Relaxed structures from a DFT study of the gas-phase oxidative addition CuI + H2 → CuH2I

They can include metastable forms and fragments. Learned potentials proposed many of the starting structures.

A free molecule (1 Cu, 2 H and 1 I atoms, triplet), relaxed in ωB97X-D3(BJ):
4
pbc="F F F"
Cu -0.376 0.308 0.2
H -1.636 0.484 -0.639
H 0.791 0.343 1.327
I 1.22 -1.135 -0.888

An intermediate (1 Cu, 2 H and 1 I atoms, singlet), relaxed in ωB97X-D3(BJ):
4
pbc="F F F"
Cu 0.076 0.216 -0.002
I 0.867 2.449 -0.026
H -0.842 -1.203 -0.067
H -0.102 -1.463 0.095
